Relaxed crystal structures

Fe5As4 (P4mm), relaxed in r2SCAN:
{"group": "P4mm", "cell": {"a": 4.969, "c": 5.964}, "sites": [["Fe", "4d", 0.2466, 0.2466, 0], ["Fe", "1a", 0, 0, 0.3164], ["As", "1a", 0, 0, 0.7184], ["As", "1b", 0.5, 0.5, 0.7378], ["As", "2c", 0.5, 0, 0.2853]]}

Fe2CoAs3 (Cmc21), relaxed in r2SCAN:
{"group": "Cmc2_1", "cell": {"a": 3.445, "b": 18.339, "c": 5.388}, "sites": [["Fe", "4a", 0, 0.9828, 0.0053], ["Fe", "4a", 0, 0.3462, 0], ["Co", "4a", 0, 0.6733, -0.004], ["As", "4a", 0, 0.1113, 0.2091], ["As", "4a", 0, 0.4434, 0.2957], ["As", "4a", 0, 0.7767, 0.2458]]}

BaFe2HgAs2 (P4mm), relaxed in r2SCAN:
{"group": "P4mm", "cell": {"a": 4.049, "c": 24.498}, "sites": [["As", "1a", 0, 0, 0], ["Fe", "2c", 0.5, 0, 0.0549], ["As", "1b", 0.5, 0.5, 0.1119], ["Ba", "1a", 0, 0, 0.1877], ["As", "1b", 0.5, 0.5, 0.2679], ["Fe", "2c", 0.5, 0, 0.3237], ["As", "1a", 0, 0, 0.3802], ["Ba", "1b", 0.5, 0.5, 0.4561], ["As", "1a", 0, 0, 0.5366], ["Fe", "2c", 0.5, 0, 0.5923], ["As", "1b", 0.5, 0.5, 0.6489], ["Ba", "1a", 0, 0, 0.7215], ["Hg", "1b", 0.5, 0.5, 0.8131], ["Hg", "1a", 0, 0, 0.8705], ["Hg", "1b", 0.5, 0.5, 0.9355]]}

CaFe2HgAs2 (P4mm), relaxed in r2SCAN:
{"group": "P4mm", "cell": {"a": 3.914, "c": 23.377}, "sites": [["As", "1a", 0, 0, 0], ["Fe", "2c", 0.5, 0, 0.0609], ["As", "1b", 0.5, 0.5, 0.1235], ["Ca", "1a", 0, 0, 0.1882], ["As", "1b", 0.5, 0.5, 0.2628], ["Fe", "2c", 0.5, 0, 0.3232], ["As", "1a", 0, 0, 0.3847], ["Ca", "1b", 0.5, 0.5, 0.4508], ["As", "1a", 0, 0, 0.5247], ["Fe", "2c", 0.5, 0, 0.5852], ["As", "1b", 0.5, 0.5, 0.6472], ["Ca", "1a", 0, 0, 0.7062], ["Hg", "1b", 0.5, 0.5, 0.792], ["Hg", "1a", 0, 0, 0.8525], ["Hg", "1b", 0.5, 0.5, 0.9253]]}

Ba2Fe6Cu3As7 (Imm2), relaxed in r2SCAN:
{"group": "Imm2", "cell": {"a": 3.994, "b": 3.991, "c": 43.513}, "sites": [["As", "2a", 0, 0, 0], ["Fe", "2b", 0, 0.5, 0.0328], ["Fe", "2b", 0, 0.5, 0.5322], ["As", "2a", 0, 0, 0.5644], ["Cu", "2b", 0, 0.5, 0.0958], ["As", "2a", 0, 0, 0.1271], ["Fe", "2b", 0, 0.5, 0.1587], ["Fe", "2b", 0, 0.5, 0.6592], ["As", "2a", 0, 0, 0.6917], ["Ba", "2a", 0, 0, 0.2358], ["As", "2a", 0, 0, 0.7803], ["Fe", "2b", 0, 0.5, 0.3124], ["Fe", "2b", 0, 0.5, 0.8124], ["As", "2a", 0, 0, 0.3445], ["Cu", "2b", 0, 0.5, 0.3797], ["Cu", "2b", 0, 0.5, 0.8796], ["As", "2a", 0, 0, 0.9108], ["Ba", "2a", 0, 0, 0.4534]]}

Fe5NiAs6 (C2/m), relaxed in r2SCAN:
{"group": "C2/m", "cell": {"a": 18.523, "b": 3.427, "c": 5.47, "beta": 89.91}, "sites": [["Ni", "2a", 0, 0, 0], ["Fe", "2c", 0, 0, 0.5], ["Fe", "4i", 0.3203, 0, 0.0044], ["Fe", "4i", 0.3451, 0, 0.505], ["As", "4i", 0.1101, 0, 0.2225], ["As", "4i", 0.4416, 0, 0.2299], ["As", "4i", 0.7755, 0, 0.2875]]}

Fe5NiAs6 (Cm), relaxed in r2SCAN:
{"group": "Cm", "cell": {"a": 18.568, "b": 3.418, "c": 5.479, "beta": 89.9}, "sites": [["Fe", "2a", 0.9828, 0, 0.005], ["Fe", "2a", 0.3444, 0, -0.0049], ["Ni", "2a", 0.6663, 0, 0.9951], ["Fe", "2a", 0.013, 0, 0.5067], ["Fe", "2a", 0.6578, 0, 0.4987], ["Fe", "2a", 0.3206, 0, 0.4932], ["As", "2a", 0.1059, 0, 0.217], ["As", "2a", 0.4404, 0, 0.2876], ["As", "2a", 0.7741, 0, 0.2232], ["As", "2a", 0.8897, 0, 0.712], ["As", "2a", 0.5537, 0, 0.7874], ["As", "2a", 0.2229, 0, 0.7614]]}

Fe5NiAs6 (C2/m), relaxed in r2SCAN:
{"group": "C2/m", "cell": {"a": 19.011, "b": 3.518, "c": 8.144, "beta": 139.72}, "sites": [["Ni", "2a", 0, 0, 0], ["Fe", "2d", 0, 0.5, 0.5], ["Fe", "4i", 0.3258, 0, 0.0247], ["Fe", "4i", 0.8139, 0, 0.4967], ["As", "4i", 0.1771, 0, 0.1954], ["As", "4i", 0.5342, 0, 0.2599], ["As", "4i", 0.8686, 0, 0.303]]}
